Relaxed surfaces of Ti2Nb2Bi5Ta15O54 (P1)

Miller indices refer to the conventional cell with roughly a = 16.1 Å, b = 7.5 Å, c = 8.3 Å, alpha = 89.6°, beta = 93.0°, gamma = 88.7°. A slab's termination, or an adsorbate's site, needn't be the most stable one. Unless it was free, the lattice is the bulk crystal's, which may come from another functional.

A (20-1) slab (10 Bi, 4 Nb, 108 O, 30 Ta and 4 Ti atoms), relaxed in r2SCAN with the first 52 atoms held:
156
Lattice="7.5521 0 0 -0.2726 22.4968 0 0 0 25.8613" pbc="T T F"
O 3.657 14.556 11.415
O 2.086 16.968 11.38
Bi 3.894 12.103 11.485
O 5.135 17.038 11.497
O -0.217 18.656 11.494
Ta 1.828 15.14 11.644
O 5.403 2.142 11.737
O 2.261 2.254 11.698
Ta 5.506 15.246 11.665
O 1.281 4.836 11.82
O 5.96 5.197 11.83
Ta 1.621 18.812 11.8
O 3.59 22.311 11.851
O 2.155 9.912 12.019
O 5.115 10.135 12.055
O -0.135 15.468 12.089
Ta 5.396 18.942 12.065
O 1.47 13.115 12.194
O 5.76 13.116 12.229
Nb 1.711 22.458 12.233
Ta 5.917 0.169 12.312
Ti 0.761 3.075 12.302
O 3.557 19.129 12.382
O 1.29 20.721 12.429
O 0.135 0.918 12.499
O 5.873 20.828 12.463
O 3.661 5.053 13.363
O 2.118 7.422 13.373
O 5.154 7.551 13.419
Bi 4.003 2.7 13.451
O 7.416 9.165 13.477
Ti 1.868 5.67 13.568
Ta 5.548 5.745 13.594
O 2.012 15.216 13.645
O 5.254 15.199 13.704
O 3.659 12.804 13.806
O 1.264 18.195 13.766
Ta 1.829 9.269 13.891
Ta 5.595 9.397 13.931
O 5.912 18.351 13.866
O 2.283 0.555 14.037
O 5.248 0.699 14.044
O 1.355 3.432 13.995
O 7.447 6.016 14.024
Nb 1.737 12.978 14.146
O 5.846 3.693 14.198
O 3.632 9.62 14.325
Ta 5.598 13.094 14.27
O 1.39 11.221 14.375
Bi -0.001 16.071 14.352
O 5.902 11.298 14.471
O -0.119 13.742 14.456
O 3.719 11.085 7.269
O 1.978 13.286 7.34
O 5.343 13.335 7.297
O -0.144 14.989 7.389
Bi 3.719 8.056 7.701
O 3.687 18.723 7.66
O 1.979 20.773 7.664
O 1.596 17.009 7.759
Ti 1.979 11.525 7.891
Ta 5.478 11.563 7.895
O 3.665 15.272 7.942
O 5.275 20.919 7.92
O 1.42 1.387 7.962
Ta 1.71 15.137 7.973
Ta 5.599 15.187 8.043
O 5.734 17.054 8.035
O -0.173 19.184 8.004
O -0.094 11.745 8.063
Nb 1.801 19.028 8.139
O 6.313 1.387 8.163
O 2.266 6.62 8.184
O 5.141 6.7 8.326
O 1.646 9.626 8.301
Ta 5.458 19.021 8.311
O 5.762 9.608 8.358
Bi -0.206 22.181 8.432
O 2.234 3.927 9.183
O 5.277 3.938 9.304
O 3.863 1.49 9.414
Bi 3.766 21.751 9.404
Ta 1.975 2.123 9.526
O 7.476 5.57 9.532
Ta 5.789 2.221 9.739
O 2.148 11.72 9.728
O 5.236 11.787 9.735
Ta 1.893 5.745 9.793
O 3.702 9.035 9.833
O 1.367 14.704 9.806
O 5.914 14.723 9.848
Ta 5.633 5.757 9.912
O 2.061 19.314 9.986
O 5.123 19.331 10.105
Ta 1.747 9.311 10.227
O 6.025 0.029 10.298
O 1.587 0.121 10.275
O 0.113 2.556 10.304
Ta 5.633 9.344 10.291
Bi 0.077 12.353 10.286
O 3.656 5.923 10.463
O -0.092 10.177 10.506
O 1.367 7.594 10.556
O 6.045 7.666 10.667
Bi 3.664 15.826 15.275
O 3.593 18.068 15.313
O 2.123 20.67 15.255
O 4.967 20.672 15.407
O 2.011 5.646 15.517
Ta 1.741 18.943 15.521
Ta 5.37 18.932 15.636
O 7.239 22.027 15.6
O 5.344 5.835 15.674
O 3.699 3.36 15.754
O 1.398 8.751 15.768
O 5.921 8.874 15.784
Ta 1.909 0.134 15.897
O -0.191 19.3 15.881
Ta 5.537 0.183 16.001
O 2.156 13.583 15.992
Bi -0.004 6.592 16.124
O 5.117 13.647 16.07
O 1.455 16.571 16.175
O 5.696 16.647 16.242
Ta 1.841 3.738 16.285
Ta 5.592 3.785 16.275
O 3.727 0.308 16.442
O 7.475 4.332 16.431
O 1.416 1.848 16.463
O 6.006 1.924 16.517
O 3.669 9.711 17.143
Ti 7.209 20.871 17.143
O 1.883 18.762 17.43
Bi 3.792 6.302 17.522
Ta 1.787 9.419 17.535
Ta 5.543 9.446 17.558
O 5.499 18.873 17.569
O 1.149 21.644 17.605
O 5.808 21.839 17.676
O -0.127 13.245 17.806
Ta 1.813 13.203 17.811
O 2.295 4.43 17.869
O 5.071 4.553 17.88
O 7.434 9.537 17.927
Ta 5.481 13.233 17.895
O 1.839 11.372 18.112
Nb 1.644 16.896 18.06
Ta 5.563 16.906 18.109
O 5.473 11.386 18.163
O 5.255 7.809 18.366
O 2.084 7.873 18.419
O 3.641 13.397 18.444
O 3.652 16.947 18.395
O 1.625 15.083 18.514
O 5.698 15.093 18.605
O -0.126 17.261 18.712

A (20-1) slab (10 Bi, 4 Nb, 108 O, 30 Ta and 4 Ti atoms), relaxed in r2SCAN with the first 52 atoms held:
156
Lattice="7.5521 0 0 -0.2726 22.4968 0 0 0 25.8758" pbc="T T F"
O 3.635 18.21 11.445
O 2.032 20.606 11.364
O 5.014 20.637 11.435
Bi 3.83 15.773 11.529
Ta 1.807 18.789 11.54
O 7.209 22.247 11.494
O 2.02 5.594 11.582
O 5.314 5.761 11.739
O 3.7 3.375 11.82
O 1.362 8.7 11.838
Ta 5.548 18.909 11.762
O 5.947 8.847 11.863
Ta 1.461 22.437 11.869
Ta 5.5 0.002 12.029
O 2.133 13.668 12.024
O 5.088 13.776 12.086
Ta 1.804 3.593 12.239
O 1.407 16.838 12.234
Ta 5.664 3.657 12.267
Bi 0.056 6.639 12.258
O 5.78 16.796 12.25
O -0.127 19.225 12.267
O 3.689 0.201 12.428
O 1.447 1.792 12.481
O 5.977 1.871 12.513
O 7.49 4.278 12.473
O 3.691 8.756 13.397
O 2.12 11.168 13.363
Bi 3.928 6.303 13.467
O 5.169 11.238 13.479
O 7.369 12.856 13.476
Ta 1.862 9.34 13.626
Ta 5.54 9.446 13.647
O 5.164 18.839 13.719
O 2.023 18.951 13.68
Ta 1.655 13.012 13.782
O 3.624 16.512 13.833
O 1.042 21.533 13.802
O 5.721 21.894 13.812
O 2.189 4.112 14.001
O 5.149 4.335 14.037
Ta 5.43 13.143 14.047
O -0.101 9.668 14.071
O 1.504 7.315 14.176
O 5.794 7.316 14.211
Nb 1.744 16.658 14.215
Ta 5.678 16.866 14.294
Ti 0.522 19.772 14.284
O 3.591 13.33 14.364
O 1.323 14.921 14.411
O 5.907 15.028 14.445
O -0.103 17.615 14.481
O 3.64 14.855 7.223
O 1.868 17.069 7.157
O 5.339 17.061 7.341
O -0.218 18.844 7.563
O 1.889 20.669 7.635
O 3.869 0.435 7.673
Bi 3.674 11.495 7.741
O -0.151 15.302 7.684
Ta 1.821 15.266 7.837
O 1.464 1.981 7.852
Ta 5.435 15.251 7.881
O 6.286 1.994 8.019
Ta 1.664 18.854 7.98
O 5.294 20.708 7.951
O 1.246 4.75 8.061
O -0.196 22.246 8.14
Nb 1.9 0.191 8.189
O 6.284 4.728 8.154
Ta 5.476 18.875 8.185
Ta 5.689 0.248 8.305
O 2.206 10.17 8.266
O 5.156 10.229 8.3
O 1.597 13.338 8.327
O 5.677 13.332 8.403
O 3.568 18.678 8.422
Ti 0.215 3.378 8.576
O 2.133 7.409 9.301
O 5.233 7.477 9.28
O 3.692 5.022 9.371
Bi 3.812 2.906 9.558
Ti 1.818 5.66 9.616
Ta 5.634 5.663 9.603
O -0.106 9.126 9.585
O 5.231 15.537 9.731
O 2.035 15.595 9.651
O 1.212 18.366 9.809
Ta 1.819 9.19 9.888
Ta 5.551 9.265 9.936
O 3.648 12.683 9.876
O 2.205 0.388 10.021
O 5.984 18.388 9.953
O 5.269 0.488 10.089
O -0.07 6.031 10.103
O 1.335 3.426 10.164
Nb 1.701 12.931 10.238
O 5.823 3.589 10.286
Ta 5.572 12.976 10.328
O 3.656 9.502 10.452
O 1.32 11.26 10.534
O -0.139 13.874 10.537
O 5.984 11.288 10.604
Bi -0.081 16.048 10.603
O 2.253 1.645 15.269
O 5.162 1.77 15.257
O 3.491 21.657 15.3
O 7.469 3.427 15.403
Bi 3.771 19.538 15.374
Ti 1.903 0.034 15.577
Ta 5.602 0.086 15.574
O 2.06 9.47 15.625
O 3.709 6.893 15.716
O 5.218 9.395 15.667
O 1.369 12.612 15.743
O 5.854 12.713 15.873
O 7.511 0.344 16.023
Ta 1.848 3.599 15.973
Ta 5.672 3.673 16.014
O 2.08 17.191 16.037
O 1.114 19.952 16.034
O 5.106 17.185 16.103
O 5.802 20.083 16.143
Nb 1.817 7.201 16.21
O 3.707 3.815 16.288
Ta 5.596 7.294 16.279
Bi 0.059 10.153 16.447
O 1.447 5.417 16.546
O -0.085 7.948 16.479
O 5.963 5.484 16.603
O 1.793 22.202 17.432
Bi 3.762 9.742 17.459
Ta 1.686 12.901 17.549
O 5.176 22.254 17.549
O 1.421 2.722 17.599
O 6.05 2.746 17.623
Ta 5.583 12.937 17.719
O 2.333 8.034 17.751
O 3.607 12.846 17.764
Ta 1.749 16.738 17.85
O 5.04 8.049 17.873
O 1.899 14.908 17.939
O 7.348 16.677 17.909
Ta 5.408 16.75 17.947
O 3.514 20.147 17.864
Ta 1.511 20.313 17.874
O 1.504 11.104 18.032
Ta 5.517 20.357 17.965
Bi 7.524 1.36 18.104
O 5.687 11.183 18.222
O -0.123 13.272 18.162
O 5.295 14.922 18.233
O 3.549 16.988 18.487
O 1.429 18.596 18.606
O -0.231 20.807 18.572
O 5.641 18.6 18.673

A (010) slab (10 Bi, 4 Nb, 108 O, 30 Ta and 4 Ti atoms), relaxed in r2SCAN with the first 67 atoms held:
156
Lattice="8.2823 0 0 -0.8098 16.0612 0 0 0 30.1609" pbc="T T F"
Ti 3.594 0.433 12.084
O 1.209 15.582 12.622
O 3.745 15.062 12.692
O 7.084 3.817 12.827
O 1.526 4.683 12.779
O 6.845 9.236 12.824
O 1.322 10.06 12.774
O 6.619 14.541 12.779
O 4.188 3.975 12.92
O 3.961 9.413 12.914
Ta 0.007 0.234 13.04
Ta 7.974 5.624 13.131
Nb 5.452 8.147 13.191
Ta -0.415 10.975 13.236
Ta 5.186 13.43 13.157
Ti 1.875 13.77 13.23
Nb 5.73 2.72 13.268
Ta 2.328 3.073 13.34
Ta 2.152 8.357 13.293
O 3.317 12.465 13.393
O 3.528 6.904 13.491
O 0.51 12.66 13.5
O 6.603 1.037 13.586
O 3.744 1.461 13.57
O 0.931 1.902 13.586
O 6.261 6.394 13.606
O 0.685 7.241 13.571
O 6.082 11.831 13.559
O -0.343 10.443 15.047
O 5.047 13.904 15.047
O 2.168 14.378 15.014
O -0.578 15.743 15.001
O 5.568 3.116 15.143
O -0.108 5.015 15.075
O 5.339 8.535 15.108
O 2.405 8.958 15.114
O 2.674 3.576 15.159
Bi 4.441 5.259 15.326
Bi 4.174 10.664 15.321
Bi 3.88 15.999 15.328
O 5.964 11.684 16.522
O 0.465 12.574 16.538
O 6.519 0.967 16.552
O 0.972 1.868 16.568
O 6.242 6.311 16.563
O 0.732 7.148 16.622
O 3.862 1.555 16.711
O 3.596 6.917 16.732
O 3.326 12.278 16.69
Ta 0.094 0.127 16.808
Ta -0.195 5.394 16.909
Ta 1.857 13.746 16.91
Ta 2.108 8.314 16.972
Ta -0.461 10.904 17.004
Ta 5.177 13.415 17.017
Ta 2.418 2.88 17.083
Ta 5.475 8.028 17.054
Ta 5.657 2.567 17.204
O 4.003 9.443 17.203
O 3.726 14.791 17.188
O 4.247 4.049 17.292
O 6.877 9.173 17.337
O 6.605 14.521 17.31
O 0.982 15.378 17.305
O 7.052 3.776 17.411
O 1.507 4.562 17.429
O 1.256 9.997 17.361
O 2.206 14.192 7.441
O -0.703 15.571 7.436
O 5.059 13.732 7.475
Bi 3.865 15.464 7.49
O 5.296 8.55 7.617
O 2.354 8.918 7.553
O 7.175 4.779 7.698
Bi 3.957 10.337 7.65
Bi 5.081 5.402 7.756
O 6.56 0.999 8.828
O 0.544 12.335 8.822
O 1.086 1.72 8.852
O 0.66 6.917 8.892
O 6.107 11.56 8.865
O 3.88 1.516 8.985
O 4.372 3.871 9.097
O 3.357 12.132 9.143
Ta -0.735 15.996 9.119
O 3.58 6.879 9.163
Ta 2.012 8.16 9.236
Ta 1.868 13.657 9.232
O 6.167 6.371 9.256
Ta 5.207 13.253 9.304
O 1.477 4.372 9.419
Ta 8.003 5.22 9.362
Ta 2.433 2.675 9.535
Ta 5.396 8.169 9.459
O 3.73 14.719 9.525
Ta -0.47 10.927 9.647
Ta 5.64 2.315 9.709
O 3.893 9.46 9.661
O 0.966 15.24 9.725
O 1.102 9.804 9.774
O 6.565 14.415 9.768
O 6.863 9.201 9.851
O 6.945 3.615 9.998
O 7.89 5.831 11.242
O 1.977 13.208 11.235
O 8.136 0.671 11.267
O 2.203 7.754 11.298
O 7.646 11.544 11.317
O 4.881 12.765 11.28
O 5.181 1.733 11.434
O 2.524 2.241 11.354
Bi 3.467 5.961 11.427
O 5.078 7.457 11.367
Bi 3.128 11.328 11.368
O 8.152 0.688 18.81
Bi 2.805 11.152 18.848
O -0.568 11.402 18.774
O 1.94 13.157 18.82
O 2.582 2.386 18.946
O 7.844 6.063 18.88
O 5.171 7.584 18.932
O 2.182 7.956 18.926
O 4.886 12.872 18.91
O 5.394 1.983 18.995
Bi 3.357 5.544 19.409
Ti 3.846 1.192 19.669
O 2.856 15.521 19.749
O 1.346 10.123 20.2
O 6.552 9.58 20.439
Ta 8.175 0.505 20.617
O 1.504 4.85 20.566
Ti 1.758 14.069 20.58
Ta -0.285 5.842 20.679
Nb 5.355 8.257 20.679
Ta 5.133 13.447 20.689
O 6.039 15.022 20.732
Ta 2.153 8.429 20.753
O 4.125 4.213 20.86
O 3.545 7.032 20.979
Ta -0.391 11.097 20.977
O 0.481 15.318 21.012
O 7.09 4.28 21.112
O 3.815 9.457 21.098
O 0.744 12.664 21.083
O 1.019 1.94 21.198
O 6.465 6.899 21.35
O 3.851 1.83 21.398
O 0.81 7.329 21.435
O 6.229 12.161 21.4
O 3.401 13.453 21.388
O 6.722 1.453 21.474
Ta 2.344 3.261 21.524
Nb 5.666 3.022 21.68
O -0.029 10.285 22.47
O 2.194 3.654 23.183
O 5.547 3.287 23.342

A (001) slab (10 Bi, 4 Nb, 108 O, 30 Ta and 4 Ti atoms), relaxed in r2SCAN with the first 66 atoms held:
156
Lattice="7.5521 0 0 -0.2048 16.0803 0 0 0 30.9981" pbc="T T F"
O 5.222 4.127 12.419
O 2.187 9.427 12.384
O 5.237 9.56 12.412
O 2.134 14.771 12.361
O 5.116 14.844 12.386
O 2.186 4.005 12.483
O 6.028 1.363 13.073
O 6.015 6.751 13.075
O 1.365 12.013 13.099
O 6.014 12.192 13.051
O 1.43 6.633 13.166
O 1.349 1.111 13.332
Ta 5.607 8.47 13.843
Ta 1.909 13.669 13.817
Ti 1.936 2.962 13.903
Ta 5.615 3.032 13.866
Ta 1.93 8.382 13.907
Ta 5.65 13.913 13.878
O -0.038 3.532 13.958
O -0.033 8.931 13.967
O -0.026 14.499 13.988
O 3.729 2.392 14.218
O 3.759 7.818 14.182
O 3.736 13.206 14.179
Ti 0.829 0.272 14.953
Bi 0.124 5.545 14.966
Bi 0.101 11.004 15.057
O 2.124 15.352 15.148
O 2.114 9.905 15.207
O 2.088 4.34 15.276
O 5.382 4.569 15.26
O 5.356 9.937 15.26
O 5.266 15.305 15.256
O 1.509 12.856 15.722
O 1.423 1.759 15.838
O 5.914 2.085 15.784
O 1.572 7.414 15.768
O 5.862 7.44 15.792
O 5.881 12.841 15.763
Bi 4.071 0.863 16.007
Bi 3.996 6.206 16.033
Bi 3.932 11.617 16.027
O -0.002 15.035 16.673
O 0.005 4.104 16.848
O -0.018 9.502 16.841
O 3.726 13.811 17.045
O 3.768 3.011 17.069
O 3.76 8.388 17.09
Ta 5.78 14.391 17.097
Ta 1.872 3.467 17.193
Ta 5.732 3.531 17.165
Nb 1.839 8.757 17.193
Ta 5.7 8.926 17.191
Nb 1.846 14.192 17.197
O 5.217 5.293 17.866
O 2.234 10.554 17.91
O 5.19 10.673 17.873
O 5.111 16.024 17.881
O 2.257 5.114 18.006
O 2.146 15.921 17.982
O 6.045 2.502 18.646
O 1.492 7.735 18.64
O 6.004 7.857 18.648
O 1.425 13.159 18.606
O 6.008 13.256 18.551
O 1.515 2.425 18.682
O 5.271 13.138 7.345
O 2.072 2.28 7.437
O 5.37 2.412 7.358
O 2.02 7.554 7.438
O 5.334 7.769 7.391
O 1.978 13.018 7.38
Bi 3.778 1.051 7.767
Bi 3.776 6.375 7.829
Bi 3.692 11.778 7.791
O -0.151 14.407 8.527
O -0.012 3.616 8.597
O -0.084 8.985 8.589
Ta 5.739 3.21 9.039
Nb 1.609 13.87 9.012
Ta 5.601 13.986 9.014
Ta 1.765 3.132 9.108
Nb 1.67 8.431 9.059
Ta 5.657 8.596 9.072
O 3.756 2.542 9.313
O 3.711 7.912 9.322
O 3.647 13.318 9.279
O 5.034 15.73 9.525
O 2.277 4.879 9.626
O 5.219 4.972 9.55
O 2.199 10.227 9.579
O 5.149 10.369 9.55
O 2.086 15.649 9.608
O 6.133 2.061 10.422
O 6.078 7.428 10.438
O 1.271 12.716 10.381
O 6.037 12.829 10.382
O 1.381 2.039 10.548
O 1.339 7.305 10.455
O 7.313 15.894 11.249
O -0.056 5.16 11.301
O -0.124 10.568 11.256
Ta 1.685 11.009 11.312
Ta 1.746 0.309 11.362
Ta 5.53 0.479 11.406
Ta 5.721 5.759 11.398
Ta 5.476 11.262 11.402
Ta 1.928 5.678 11.467
O 3.648 11.598 11.527
O 3.721 0.856 11.575
O 3.72 6.166 11.563
O 0.035 0.323 19.524
O -0.037 5.7 19.531
O -0.064 11.165 19.529
Ta 2.051 0.816 19.632
Ta 5.787 0.818 19.613
Ta 1.938 11.455 19.597
Ta 5.663 11.608 19.622
Ta 5.701 6.141 19.678
O 3.699 12.144 19.717
O 3.83 1.37 19.805
Ta 1.963 6.023 19.763
O 3.733 6.679 19.773
O 2.299 15.134 20.523
O 4.997 15.185 20.482
O 5.184 4.52 20.641
O 2.328 9.857 20.598
O 5.137 9.959 20.561
O 2.312 4.464 20.752
O 6.021 7.051 21.423
O 1.413 1.426 21.511
O 6.176 1.516 21.469
O 1.434 6.957 21.512
O 1.48 12.33 21.5
O 5.904 12.437 21.452
O -0.106 14.61 21.459
O -0.036 9.395 21.714
O -0.019 3.815 21.773
Ta 5.518 8.801 21.943
Ta 5.412 14.214 21.945
Ta 5.513 3.297 22.003
Ta 1.928 8.709 22.001
Ta 1.923 14.111 21.956
Ti 1.976 3.234 22.07
Ti 0.159 0.091 22.375
O 3.751 2.756 22.369
O 3.736 8.34 22.446
O 3.68 13.845 22.662
O 5.992 15.511 23.237
Bi 0.058 5.304 23.264
Bi -0.014 10.869 23.263
O 1.322 15.371 23.302
O 5.822 4.149 23.643
O 5.849 9.643 23.618
O 1.675 4.016 23.674
O 1.564 9.517 23.685

A (10-1) slab (10 Bi, 4 Nb, 108 O, 30 Ta and 4 Ti atoms), relaxed in r2SCAN with the first 66 atoms held:
156
Lattice="7.5521 0 0 -0.2387 17.7128 0 0 0 29.8975" pbc="T T F"
O 2.223 1.06 11.747
O 5.183 1.283 11.707
Bi 0.067 7.645 11.89
Ta 1.875 10.58 12.038
O 3.702 10.003 12.142
Ta 5.616 10.768 12.206
O 3.726 4.383 12.466
O -0.059 11.234 12.577
Nb 1.805 4.66 12.729
Ta 5.666 4.811 12.806
O -0.051 5.484 12.766
Bi 3.898 7.734 13.034
O 5.789 14.266 13.143
O 1.475 8.972 13.343
O 1.11 13.922 13.254
O 7.483 0.843 13.371
O 5.848 8.939 13.372
O 1.458 3.081 13.531
O 5.97 3.186 13.596
Ta 1.897 1.079 13.727
Ta 5.663 1.213 13.721
O 1.948 16.878 13.855
O 4.984 17.015 13.855
O 3.7 1.555 14.019
O 2.091 11.447 14.001
O 5.232 11.355 14.075
O 2.201 5.915 14.203
O 5.156 6.037 14.226
Ti 0.59 12.423 14.296
O 3.49 14.641 14.636
Ti 1.697 15.292 14.624
Ta 5.377 15.371 14.623
O 7.276 15.77 14.938
O 3.692 9.199 14.959
O -0.036 10.455 15.202
Nb 1.812 9.465 15.271
Ta 5.746 9.687 15.275
Bi 3.832 12.453 15.504
O 1.43 1.169 15.686
O 6.015 1.316 15.661
O 7.437 5.634 15.843
O 1.184 13.325 15.773
O 5.675 13.638 15.877
O 1.391 7.893 16.035
O 5.975 8.005 16.031
Ta 1.722 5.883 16.08
O 2.187 4.005 16.299
Ta 5.498 6.095 16.286
O 5.237 4.11 16.386
O 3.659 6.377 16.522
O 1.85 15.869 16.481
O 5.144 16.079 16.574
O 5.077 10.765 16.731
O 2.113 10.626 16.773
Bi -0.115 17.08 16.769
O 3.759 1.743 17.137
Ta 5.607 2.477 17.143
Ta 1.93 2.37 17.158
O 3.529 13.857 17.446
O -0.033 2.827 17.468
Ta 1.633 14.202 17.769
Ta 5.493 14.272 17.773
O 7.319 14.926 17.761
Bi 3.757 17.166 18.022
O 1.365 5.958 18.139
O 6.014 6.138 18.181
O 3.604 13.263 6.83
O 7.358 13.224 6.862
Nb 1.689 12.917 7.442
Ta 5.482 12.942 7.457
O 1.737 11.131 7.636
O 5.498 11.168 7.763
O 7.4 9.393 8.233
O 1.242 4.687 8.309
O 6.122 4.712 8.342
O 5.259 17.014 8.29
O 2.016 7.572 8.443
O 1.702 16.84 8.366
O 5.285 7.613 8.602
Bi 3.526 15.823 8.61
Ta 1.729 9.355 8.71
Ta 5.55 9.415 8.843
O 3.619 9.752 8.878
O 1.714 13.649 9.047
O 5.406 13.748 9.031
O 2.246 1.78 9.208
O 5.278 1.886 9.189
Bi 7.435 3.222 9.289
O 3.69 5.503 9.516
Ta 1.818 5.881 9.556
Ta 5.569 5.901 9.607
O -0.084 6.587 9.919
Ta 1.809 0.145 10.006
Ta 5.657 0.175 9.977
O 7.508 0.555 10.08
O 3.516 17.23 10.219
O 1.319 9.48 10.542
Bi 3.773 2.679 10.583
O 5.993 9.592 10.631
O 1.426 4.26 10.82
O 5.957 4.277 10.856
O 7.309 13.669 10.86
O 5.788 16.034 10.858
O 3.531 14.434 11.021
O 1.275 15.951 10.987
O 2.128 12.176 11.24
Ta 1.527 14.175 11.237
Ta 5.477 14.268 11.229
O 5.098 12.227 11.294
O 2.062 6.69 11.481
O 5.322 6.657 11.571
O 5.867 0.548 18.375
O 1.599 0.601 18.356
O 1.217 12.621 18.534
O 5.862 12.697 18.552
Ta 1.826 10.663 18.694
Ta 5.398 10.654 18.733
O 2.168 8.872 18.932
O 5.074 8.873 18.854
O 7.368 10.304 18.914
O 2.206 3.011 19.042
O 5.253 2.962 19.085
O 3.579 11.267 19.065
O 2.019 15.248 19.348
O 4.983 15.413 19.343
Bi 0.001 4.427 19.397
O -0.045 7.734 19.429
Ta 1.87 7.005 19.765
O 3.739 6.748 19.931
Ta 5.633 7.122 19.89
O 3.769 0.615 19.962
Nb 1.823 1.181 20.308
Ta 5.639 1.3 20.361
O 7.513 1.738 20.355
Bi 3.691 3.925 20.583
O 1.477 5.41 20.71
O 6.075 5.534 20.742
Ti 0.098 9.089 20.703
O 5.605 11.072 20.728
O 1.397 10.832 20.848
O 7.265 15.184 21.197
Ta 1.644 15.381 21.167
Ta 5.351 15.507 21.181
O 6.107 8.396 21.344
O 1.365 17.246 21.321
O 1.44 8.121 21.367
O 5.638 17.328 21.4
O 2.389 2.435 21.505
O 5.06 2.508 21.595
O 3.49 15.546 21.75
O 1.669 13.516 21.904
O 5.343 13.665 22.036
Ti 1.611 11.805 22.316
Ta 5.411 11.868 22.333
O 3.557 11.534 22.823
O 7.254 11.584 22.955
